Relaxed structures: I4/m Ti5Te4(100) on Fd-3m LaPt2(100)

4 cells of Ti5Te4(100) on 5 of LaPt2(100), with [001] along [001]; the film is strained by +4.3% and −4.0% in the plane and +0.6% along its normal. The learned potential PET-MAD placed the film on the substrate, for up to three pairs of terminations. DFT then relaxed up to 6 Å on each side of the interface, with the rest of the substrate held and the rest of the film rigid, and the same atoms of each slab alone.

The interface (30 La, 60 Pt, 48 Te and 60 Ti atoms), relaxed in r2SCAN+rVV10:
198
Lattice="5.516 5.516 0 -16.5479 11.032 0 0 0 40.96" pbc="T T F"
La -0.008 0.01 6.709
La -5.524 5.526 6.709
La -0.008 5.526 6.709
La -11.04 11.042 6.709
La -5.524 11.042 6.709
Pt -4.081 2.755 7.658
Pt -1.438 2.763 7.655
Pt 1.435 2.755 7.658
Pt -9.597 8.27 7.658
Pt -6.954 8.279 7.655
Pt -4.081 8.27 7.658
Pt -1.438 8.279 7.655
Pt -12.47 13.795 7.655
Pt -9.597 13.786 7.658
Pt -6.954 13.795 7.655
La -8.279 5.52 8.606
La -2.763 5.52 8.606
La 2.753 5.52 8.606
La -13.795 11.036 8.606
La -8.279 11.036 8.606
Pt -0.006 1.363 9.525
Pt -5.516 4.152 9.528
Pt 0 4.152 9.528
Pt -5.522 6.879 9.525
Pt -0.006 6.879 9.525
Pt -11.032 9.668 9.528
Pt -5.516 9.668 9.528
Pt -11.038 12.395 9.525
Pt -5.522 12.395 9.525
Pt -11.032 15.184 9.528
La -2.757 2.763 10.543
La 2.759 2.763 10.543
La -8.273 8.279 10.543
La -2.757 8.279 10.543
La -8.273 13.795 10.543
Pt -6.891 5.516 11.509
Pt -4.131 5.517 11.501
Pt -1.375 5.516 11.509
Pt 1.384 5.517 11.501
Pt 4.141 5.516 11.509
Pt -15.163 11.033 11.501
Pt -12.407 11.032 11.509
Pt -9.647 11.033 11.501
Pt -6.891 11.032 11.509
Pt -4.131 11.033 11.501
La -11.019 8.3 12.491
La 0.009 2.456 12.73
La -5.53 7.901 12.749
La -11.078 14.083 12.674
La 0.009 8.605 12.762
Pt -2.695 4.145 13.411
Pt 2.608 4.077 13.415
Pt -2.747 6.891 13.389
Pt 2.688 6.95 13.386
Pt -13.764 9.637 13.386
Pt -2.78 9.636 13.408
Pt -8.236 9.656 13.434
Pt -13.795 12.392 13.422
Pt -8.234 12.404 13.443
Pt -8.295 6.875 13.452
La -5.407 11.021 14.367
La -11.019 11.072 14.451
La 0.062 5.477 14.613
Pt -9.795 13.8 15.242
Pt -1.323 8.151 15.314
Pt -9.562 8.313 15.337
Pt -12.308 8.377 15.321
Pt -6.883 8.292 15.403
Pt -4.137 8.309 15.353
Pt 1.277 2.773 15.542
Pt -1.451 2.902 15.495
Pt 1.362 8.158 15.53
Pt -12.547 13.659 15.457
La 3.97 5.494 15.591
La -3.424 5.475 15.995
La -14.344 10.957 16.083
La -7.723 5.311 16.287
La -8.07 11.486 16.464
Pt -5.444 9.988 17.069
Pt 1.538 5.935 17.184
Pt -10.725 9.756 17.256
Pt -11.009 12.495 17.315
Pt -5.298 12.556 17.339
Pt -5.492 7.221 17.483
Pt 0.04 1.31 17.75
Pt -0.515 4.126 17.687
Ti -2.482 2.345 17.881
Pt -11.428 15.146 17.857
La -8.086 8.579 18.238
Te -5.066 3.751 18.274
La 2.339 3.366 18.444
Te -2.827 7.209 18.527
Te -9.065 13.801 18.559
Te -12.734 11.105 18.762
Ti -0.092 6.595 18.983
Pt -7.485 6.032 19.125
Ti -11.94 8.326 19.196
Ti -9.983 11.108 19.574
Ti -15.362 10.679 19.676
Ti -5.037 6.088 19.942
Ti -1.883 9.129 20.117
Ti -11.46 13.229 20.1
Te -0.439 4.303 20.438
Te 2.491 6.997 20.504
Te -7.235 11.308 20.481
Te -9.894 8.581 20.912
Ti -4.958 3.531 21.122
Ti -2.216 6.383 21.146
Ti -12.122 10.369 21.275
Ti -8.987 13.514 21.258
Te -4.276 8.381 21.689
Te -13.95 12.613 21.675
Te -6.928 5.573 21.94
Te -11.142 15.289 21.885
Ti -2.418 3.71 22.312
Ti 0.382 6.434 22.263
Ti -6.557 13.296 22.446
Ti -9.192 10.781 22.49
Ti -4.413 5.93 23.039
Ti -11.453 12.695 23.016
Ti -1.86 8.598 23.089
Ti -14.172 10.19 23.097
Te -0.623 1.977 23.528
Te 2.14 4.729 23.532
Te -7.489 8.884 23.55
Te -4.731 11.595 23.553
Te -4.645 3.181 23.917
Te -1.822 5.951 23.93
Te -11.515 10.101 24.003
Te -8.78 12.983 24.056
Ti 2.044 2.087 24.452
Ti 4.802 4.845 24.452
Ti -7.609 6.224 24.452
Ti -4.851 8.982 24.452
Ti -0.093 4.208 25.116
Ti 2.665 6.966 25.116
Ti -9.746 8.345 25.116
Ti -6.988 11.103 25.116
Te -5.131 6.502 25.743
Te -2.373 9.26 25.743
Te -14.784 10.639 25.743
Te -12.026 13.397 25.743
Ti -0.208 1.576 26.327
Ti 2.55 4.334 26.327
Ti -7.102 8.471 26.327
Ti -4.344 11.229 26.327
Te -2.184 3.543 26.905
Te 0.574 6.301 26.905
Te -9.079 10.438 26.905
Te -6.321 13.196 26.905
Ti -7.215 5.837 27.534
Ti -4.457 8.595 27.534
Ti -14.11 12.732 27.534
Ti -11.352 15.49 27.534
Ti 0.299 3.825 28.192
Ti 3.057 6.583 28.192
Ti -9.354 7.962 28.192
Ti -6.596 10.72 28.192
Te -5.442 4.046 28.643
Te -2.684 6.804 28.643
Te -12.337 10.941 28.643
Te -9.579 13.699 28.643
Te 0.196 1.173 29.115
Te 2.954 3.931 29.115
Te -6.699 8.068 29.115
Te -3.941 10.826 29.115
Ti -2.752 4.118 29.57
Ti 0.006 6.876 29.57
Ti -9.647 11.013 29.57
Ti -6.889 13.771 29.57
Ti -4.941 6.303 30.246
Ti -2.183 9.061 30.246
Ti -14.594 10.44 30.246
Ti -11.836 13.198 30.246
Te -0.265 4.382 30.883
Te 2.493 7.14 30.883
Te -9.918 8.519 30.883
Te -7.16 11.277 30.883
Ti -5.029 3.632 31.408
Ti -2.271 6.39 31.408
Ti -11.924 10.527 31.408
Ti -9.166 13.285 31.408
Te -7.014 5.616 32.105
Te -4.256 8.374 32.105
Te -13.909 12.511 32.105
Te -11.151 15.269 32.105
Ti -2.498 3.858 32.539
Ti 0.26 6.616 32.539
Ti -9.393 10.753 32.539
Ti -6.635 13.511 32.539
Ti -4.391 5.75 33.153
Ti -1.633 8.508 33.153
Ti -14.044 9.887 33.153
Ti -11.286 12.645 33.153
Te -4.585 3.187 34.305
Te -1.827 5.945 34.305
Te -11.48 10.082 34.305
Te -8.722 12.84 34.305

The strained slab of I4/m Ti5Te4(100) alone (48 Te and 60 Ti atoms), relaxed in r2SCAN+rVV10:
108
Lattice="5.516 5.516 0 -16.5479 11.032 0 0 0 30.24" pbc="T T F"
Te -2.298 2.936 7.179
Te 0.46 5.686 7.178
Te -9.188 9.813 7.175
Te -6.444 12.601 7.183
Ti 0.307 3.082 8.206
Ti -9.355 7.205 8.207
Ti 3.028 5.884 8.284
Ti -6.622 10.037 8.286
Ti -1.685 5.081 8.931
Ti -11.332 9.237 8.93
Ti 1.244 7.661 9.04
Ti -8.42 11.789 9.037
Te 0.138 0.51 9.3
Te 2.882 3.255 9.298
Te -6.774 7.398 9.291
Te -4.003 10.159 9.309
Ti -1.688 2.62 10.003
Ti 0.773 5.08 10.003
Ti -8.884 9.214 10.004
Ti -5.823 12.28 10.002
Te -3.846 4.46 10.581
Te -1.067 7.238 10.584
Te -10.717 11.378 10.591
Te -7.987 14.114 10.574
Ti 3.532 5.377 11.088
Ti -6.127 9.505 11.096
Ti 0.874 2.52 11.187
Ti -8.775 6.664 11.183
Ti -1.397 4.786 11.907
Ti 1.421 7.489 11.876
Ti -11.057 8.92 11.909
Ti -8.223 11.628 11.872
Te -7.057 4.933 12.343
Te -4.327 7.717 12.318
Te -13.947 11.822 12.345
Te -11.228 14.619 12.317
Te -1.409 2.066 12.753
Te 1.326 4.802 12.753
Te -8.332 8.94 12.756
Te -5.542 11.718 12.75
Ti -4.418 5.06 13.248
Ti -1.66 7.818 13.248
Ti -11.313 11.955 13.248
Ti -8.555 14.713 13.248
Ti -6.555 7.181 13.912
Ti -3.797 9.939 13.912
Ti -16.208 11.318 13.912
Ti -13.45 14.076 13.912
Te -1.94 5.337 14.539
Te 0.818 8.095 14.539
Te -11.593 9.474 14.539
Te -8.835 12.232 14.539
Ti -6.669 4.548 15.123
Ti -3.911 7.306 15.123
Ti -13.564 11.443 15.123
Ti -10.806 14.201 15.123
Te 1.007 2.379 15.701
Te 3.765 5.137 15.701
Te -8.646 6.516 15.701
Te -5.888 9.274 15.701
Ti -4.024 4.673 16.33
Ti -1.266 7.431 16.33
Ti -10.919 11.568 16.33
Ti -8.161 14.326 16.33
Ti -6.163 6.797 16.987
Ti -3.405 9.555 16.987
Ti -15.816 10.934 16.987
Ti -13.058 13.692 16.987
Te -2.251 2.882 17.439
Te 0.507 5.64 17.439
Te -9.146 9.777 17.439
Te -6.388 12.535 17.439
Te -3.507 6.903 17.911
Te -0.749 9.661 17.911
Te -13.16 11.04 17.911
Te -10.402 13.798 17.911
Ti 0.439 2.954 18.366
Ti 3.197 5.712 18.366
Ti -9.214 7.091 18.366
Ti -6.456 9.849 18.366
Ti -1.75 5.139 19.042
Ti 1.008 7.897 19.042
Ti -11.403 9.276 19.042
Ti -8.645 12.034 19.042
Te 0.168 0.46 19.679
Te 2.926 3.218 19.679
Te -6.727 7.355 19.679
Te -3.969 10.113 19.679
Ti -1.838 2.468 20.203
Ti 0.92 5.226 20.203
Ti -8.733 9.363 20.203
Ti -5.975 12.121 20.203
Te -3.823 4.451 20.901
Te -1.065 7.209 20.901
Te -10.718 11.346 20.901
Te -7.96 14.104 20.901
Ti 0.693 2.694 21.335
Ti 3.451 5.452 21.335
Ti -8.96 6.831 21.335
Ti -6.202 9.589 21.335
Ti -1.2 4.586 21.949
Ti 1.558 7.344 21.949
Ti -10.852 8.723 21.949
Ti -8.095 11.481 21.949
Te -1.394 2.022 23.101
Te 1.364 4.78 23.101
Te -8.289 8.917 23.101
Te -5.531 11.675 23.101

The interface (30 La, 60 Pt, 48 Te and 60 Ti atoms), relaxed in r2SCAN+rVV10:
198
Lattice="5.516 5.516 0 -16.5479 11.032 0 0 0 40.32" pbc="T T F"
Pt -4.067 2.758 6.601
Pt -1.446 2.756 6.599
Pt 1.449 2.758 6.601
Pt -9.583 8.274 6.601
Pt -6.962 8.272 6.599
Pt -4.067 8.274 6.601
Pt -1.446 8.272 6.599
Pt -12.478 13.788 6.599
Pt -9.583 13.79 6.601
Pt -6.962 13.788 6.599
La -8.265 5.522 6.892
La -2.749 5.522 6.892
La 2.767 5.522 6.892
La -13.781 11.038 6.892
La -8.265 11.038 6.892
Pt 0.001 1.368 8.42
Pt -5.513 4.144 8.426
Pt 0.002 4.144 8.426
Pt -5.515 6.884 8.42
Pt 0.001 6.884 8.42
Pt -11.029 9.66 8.426
Pt -5.513 9.66 8.426
Pt -11.031 12.4 8.42
Pt -5.515 12.4 8.42
Pt -11.029 15.176 8.426
La -2.758 2.76 9.25
La 2.758 2.76 9.25
La -8.274 8.276 9.25
La -2.758 8.276 9.25
La -8.274 13.792 9.25
Pt -6.898 5.514 10.313
Pt -4.123 5.517 10.306
Pt -1.382 5.514 10.313
Pt 1.393 5.517 10.306
Pt 4.134 5.514 10.313
Pt -15.155 11.033 10.306
Pt -12.414 11.03 10.313
Pt -9.639 11.033 10.306
Pt -6.898 11.03 10.313
Pt -4.123 11.033 10.306
La 0 2.758 11.267
La -11.032 8.274 11.267
La -5.516 8.274 11.267
La 0 8.274 11.267
La -11.032 13.79 11.267
Pt -2.78 4.143 12.209
Pt 2.744 4.211 12.239
Pt -8.269 6.925 12.158
Pt 2.761 6.902 12.22
Pt -2.725 9.578 12.246
Pt -8.369 9.736 12.213
Pt -13.777 12.451 12.212
Pt -2.757 6.82 12.284
Pt -13.809 9.666 12.288
Pt -8.276 12.411 12.255
La -0.118 5.547 13.243
La -5.755 5.529 13.409
La -16.337 11.023 13.384
La -11.269 11.047 13.387
La -5.118 11.011 13.458
Pt -6.863 8.378 13.91
Pt -1.349 2.82 14.097
Pt 1.372 2.784 14.078
Pt -4.235 2.861 14.112
Pt -9.62 8.288 14.107
Pt -12.407 13.912 14.091
Pt -4.182 8.101 14.178
Pt -6.844 13.721 14.194
Pt -1.401 8.101 14.305
Pt -9.679 13.777 14.255
La 2.644 6.058 15.143
La -8.242 11.229 15.226
La -2.773 5.452 15.618
Pt -0.028 4.095 16.033
Pt -5.664 4.333 16.034
Pt -5.786 9.539 16.114
Pt -10.91 9.653 16.073
La -13.822 10.039 16.106
Pt -0.004 1.334 16.19
Pt -5.239 12.283 16.213
Pt -11.246 12.362 16.177
La -7.697 7.251 16.302
Pt -11.35 15.178 16.345
La -3.021 9.345 16.499
La -13.827 13.611 16.686
Pt -4.923 6.858 16.909
Pt -1.085 7.252 17.616
Te -2.372 2.949 17.885
Te 1.228 5.355 17.906
Te -9.007 9.77 17.988
Te -7.163 13.094 18.008
Ti 4.091 5.775 18.2
Ti -6.264 10.402 18.434
Ti -9.652 7.118 18.59
La -10.523 13.669 18.674
Ti 0.329 2.725 18.8
La -6.185 4.369 18.941
Ti -1.194 5.101 19.413
La -3.642 7.135 19.446
Ti -11.276 9.468 19.504
Te -6.885 7.439 19.72
Ti 1.196 7.391 19.652
Te -3.906 10.211 19.926
Ti -8.407 11.553 19.923
Te -13.484 14.046 19.982
Te -16.123 11.307 20.151
Ti -1.572 2.348 20.569
Ti -5.796 12.3 20.58
Ti 1.116 4.992 20.656
Ti -8.875 9.115 20.718
Te -3.653 4.315 21.114
Te -7.955 14.07 21.25
Te -0.878 7.054 21.37
Te -10.687 11.318 21.368
Ti -6.176 9.48 21.63
Ti 3.658 5.192 21.794
Ti -8.701 6.664 21.818
Ti 0.976 2.497 21.87
Ti 1.648 7.446 22.527
Ti -1.293 4.556 22.56
Ti -11.004 8.813 22.583
Ti -8.127 11.558 22.585
Te -4.291 7.679 22.924
Te -6.979 4.875 22.971
Te -13.865 11.761 23.032
Te -11.132 14.52 23.02
Te -1.29 1.937 23.409
Te -5.45 11.625 23.365
Te 1.417 4.759 23.462
Te -8.26 8.885 23.463
Ti -4.332 4.987 23.916
Ti -1.574 7.745 23.916
Ti -11.226 11.882 23.916
Ti -8.469 14.64 23.916
Ti -6.468 7.108 24.581
Ti -3.71 9.866 24.581
Ti -16.121 11.245 24.581
Ti -13.363 14.003 24.581
Te -1.853 5.264 25.208
Te 0.905 8.022 25.208
Te -11.506 9.401 25.208
Te -8.748 12.159 25.208
Ti -6.583 4.476 25.791
Ti -3.825 7.234 25.791
Ti -13.478 11.37 25.791
Ti -10.72 14.129 25.791
Te 1.093 2.306 26.369
Te 3.851 5.064 26.369
Te -8.56 6.443 26.369
Te -5.802 9.201 26.369
Ti -3.938 4.6 26.999
Ti -1.18 7.358 26.999
Ti -10.833 11.495 26.999
Ti -8.075 14.253 26.999
Ti -6.077 6.725 27.656
Ti -3.319 9.483 27.656
Ti -15.73 10.862 27.656
Ti -12.972 13.62 27.656
Te -2.165 2.809 28.108
Te 0.593 5.567 28.108
Te -9.06 9.704 28.108
Te -6.302 12.462 28.108
Te -3.421 6.831 28.58
Te -0.663 9.589 28.58
Te -13.074 10.968 28.58
Te -10.316 13.726 28.58
Ti 0.526 2.881 29.034
Ti 3.284 5.639 29.034
Ti -9.127 7.018 29.034
Ti -6.369 9.776 29.034
Ti -1.664 5.066 29.711
Ti 1.094 7.824 29.711
Ti -11.317 9.203 29.711
Ti -8.559 11.961 29.711
Te 0.255 0.387 30.347
Te 3.013 3.145 30.347
Te -6.64 7.282 30.347
Te -3.882 10.04 30.347
Ti -1.751 2.395 30.872
Ti 1.007 5.153 30.872
Ti -8.646 9.29 30.872
Ti -5.888 12.048 30.872
Te -3.736 4.378 31.57
Te -0.978 7.136 31.57
Te -10.631 11.273 31.57
Te -7.873 14.031 31.57
Ti 0.779 2.621 32.004
Ti 3.538 5.379 32.004
Ti -8.873 6.758 32.004
Ti -6.115 9.516 32.004
Ti -1.113 4.513 32.618
Ti 1.645 7.271 32.618
Ti -10.766 8.65 32.618
Ti -8.008 11.408 32.618
Te -1.308 1.95 33.77
Te 1.45 4.708 33.77
Te -8.203 8.845 33.77
Te -5.445 11.602 33.77

The interface (30 La, 60 Pt, 48 Te and 60 Ti atoms), relaxed in r2SCAN+rVV10:
198
Lattice="5.516 5.516 0 -16.5479 11.032 0 0 0 40.96" pbc="T T F"
Pt -3.798 2.745 6.72
Pt 1.717 2.745 6.72
Pt -9.314 8.261 6.72
Pt -3.798 8.261 6.72
Pt -9.314 13.777 6.72
La -8.122 5.524 7.028
La -2.606 5.524 7.028
La 2.91 5.524 7.028
La -13.638 11.04 7.028
La -8.122 11.04 7.028
Pt -0.09 1.399 8.236
Pt -5.589 4.11 8.245
Pt -0.073 4.11 8.245
Pt -5.606 6.915 8.236
Pt -0.09 6.915 8.236
Pt -11.105 9.626 8.245
Pt -5.589 9.626 8.245
Pt -11.122 12.431 8.236
Pt -5.606 12.431 8.236
Pt -11.105 15.142 8.245
La -2.668 2.764 9.207
La -8.184 8.28 9.207
La -2.668 8.28 9.207
La -13.7 13.796 9.207
La -8.184 13.796 9.207
Pt -4.148 5.521 10.132
Pt 1.368 5.521 10.132
Pt -15.18 11.037 10.132
Pt -9.664 11.036 10.132
Pt -4.148 11.037 10.132
Pt -6.921 5.514 10.159
Pt -1.405 5.514 10.159
Pt 4.111 5.514 10.159
Pt -12.437 11.03 10.159
Pt -6.921 11.03 10.159
La 0.047 2.755 11.125
La -10.985 8.271 11.125
La -5.469 8.271 11.125
La 0.047 8.271 11.125
La -10.985 13.787 11.125
Pt -2.758 4.137 12.108
Pt 2.758 4.137 12.108
Pt -8.274 6.895 12.108
Pt -2.758 6.895 12.108
Pt 2.758 6.895 12.108
Pt -13.79 9.653 12.108
Pt -8.274 9.653 12.108
Pt -2.758 9.653 12.108
Pt -13.79 12.411 12.108
Pt -8.274 12.411 12.108
La 0.009 5.589 13.076
La -16.462 11.016 13.094
La -5.505 5.454 13.173
La -10.853 11.05 13.193
La -5.683 11.031 13.204
Pt 1.31 2.747 13.931
Pt -1.445 2.763 14.043
Pt -9.724 8.245 14.008
Pt -6.892 8.284 14.004
Pt -4.151 8.268 13.978
Pt -12.375 13.735 14.033
Pt -9.649 13.822 14.037
Pt -6.941 13.794 13.982
Pt -1.437 8.242 14.106
Pt 1.324 8.288 14.05
La 2.884 5.288 14.955
La -2.621 5.624 15.057
La -8.297 5.727 15.13
La -13.669 11.314 15.12
Pt 0.056 4.233 15.782
La -8.238 10.219 15.79
Pt 0.003 1.394 15.87
Pt -5.568 6.887 15.899
Pt -11.162 9.642 15.877
Pt -5.703 12.333 15.893
Pt -5.326 9.575 15.966
Pt -11.061 15.147 15.998
Pt -5.798 4.167 16.092
Pt -10.902 12.38 16.115
Pt -0.053 7.02 16.215
La -2.777 2.73 16.929
La -8.519 13.913 16.916
La -2.732 8.252 17.417
Pt -3.92 5.428 17.56
Pt 1.79 5.558 17.595
Pt -14.804 11.314 17.744
Pt -3.931 10.886 17.861
Pt -12.11 10.812 18.033
Te 4.522 5.583 18.115
La -13.107 13.537 18.294
Te -9.127 8.481 18.444
Te -6.806 11.625 18.372
Te -0.212 4.162 18.535
La -6.681 6.169 18.517
Ti -9.616 11.188 19.139
Ti 0.226 7.058 19.196
Ti -11.777 8.718 19.446
Ti -2.651 4.639 19.545
Ti -0.555 2.056 20.075
Ti 2.334 5.499 20.111
Ti -7.095 9.485 20.102
Ti -4.662 11.902 20.143
Te -9.12 13.856 20.296
Te -5.15 4.103 20.603
Te -2.239 7.115 20.625
Te -11.973 11.216 20.737
Ti -9.757 9.32 21.136
Ti -2.998 2.345 21.151
Ti -0.335 5.01 21.217
Ti -7.265 11.825 21.182
Te 1.735 3.015 21.605
Te -7.87 7.162 21.7
Te 4.385 5.775 21.934
Te -5.126 9.925 21.89
Ti -12.647 8.959 22.285
Ti -9.763 11.96 22.34
Ti -2.994 4.948 22.403
Ti -0.183 7.633 22.502
Ti -10.374 6.99 23.008
Ti -0.673 2.805 23.055
Ti 1.842 5.432 23.081
Ti -7.672 9.605 23.055
Te -4.717 6.689 23.541
Te -14.358 10.799 23.522
Te -11.588 13.593 23.54
Te -1.935 9.437 23.552
Te -10.355 9.625 23.889
Te -3.408 2.651 23.97
Te -0.744 5.384 24.015
Te -7.547 12.303 23.976
Ti 2.313 2.434 24.448
Ti 5.071 5.192 24.448
Ti -7.34 6.571 24.448
Ti -4.582 9.329 24.448
Ti -5.219 4.434 25.112
Ti -2.461 7.192 25.112
Ti -12.114 11.329 25.112
Ti -9.356 14.087 25.112
Te -0.167 2.154 25.739
Te 2.591 4.912 25.739
Te -7.062 9.049 25.739
Te -4.304 11.807 25.739
Ti -5.093 7.078 26.323
Ti -2.335 9.836 26.323
Ti -14.746 11.215 26.323
Ti -11.988 13.973 26.323
Te -3.125 5.101 26.901
Te -0.367 7.859 26.901
Te -12.778 9.238 26.901
Te -10.02 11.996 26.901
Ti 1.926 2.828 27.531
Ti 4.684 5.586 27.531
Ti -7.727 6.965 27.531
Ti -4.969 9.723 27.531
Ti -5.602 4.826 28.188
Ti -2.844 7.584 28.188
Ti -12.497 11.721 28.188
Ti -9.739 14.479 28.188
Te -2.622 1.843 28.639
Te 0.136 4.601 28.639
Te -9.517 8.738 28.639
Te -6.759 11.496 28.639
Te -5.496 7.482 29.112
Te -2.738 10.239 29.112
Te -15.149 11.618 29.112
Te -12.391 14.377 29.112
Ti -2.55 4.533 29.566
Ti 0.208 7.291 29.566
Ti -12.203 8.67 29.566
Ti -9.445 11.428 29.566
Ti -0.365 2.344 30.242
Ti 2.393 5.102 30.242
Ti -7.26 9.239 30.242
Ti -4.502 11.997 30.242
Te -5.045 4.262 30.879
Te -2.287 7.02 30.879
Te -11.94 11.157 30.879
Te -9.182 13.915 30.879
Ti -3.037 2.256 31.404
Ti -0.279 5.014 31.404
Ti -9.932 9.151 31.404
Ti -7.174 11.909 31.404
Te 1.705 3.029 32.102
Te 4.463 5.787 32.102
Te -7.948 7.166 32.102
Te -5.19 9.924 32.102
Ti -2.81 4.787 32.535
Ti -0.052 7.545 32.535
Ti -12.463 8.924 32.535
Ti -9.705 11.682 32.535
Ti -0.918 2.894 33.149
Ti 1.839 5.652 33.149
Ti -7.814 9.789 33.149
Ti -5.056 12.547 33.149
Te -3.482 2.7 34.302
Te -0.724 5.458 34.302
Te -10.377 9.595 34.302
Te -7.619 12.353 34.302
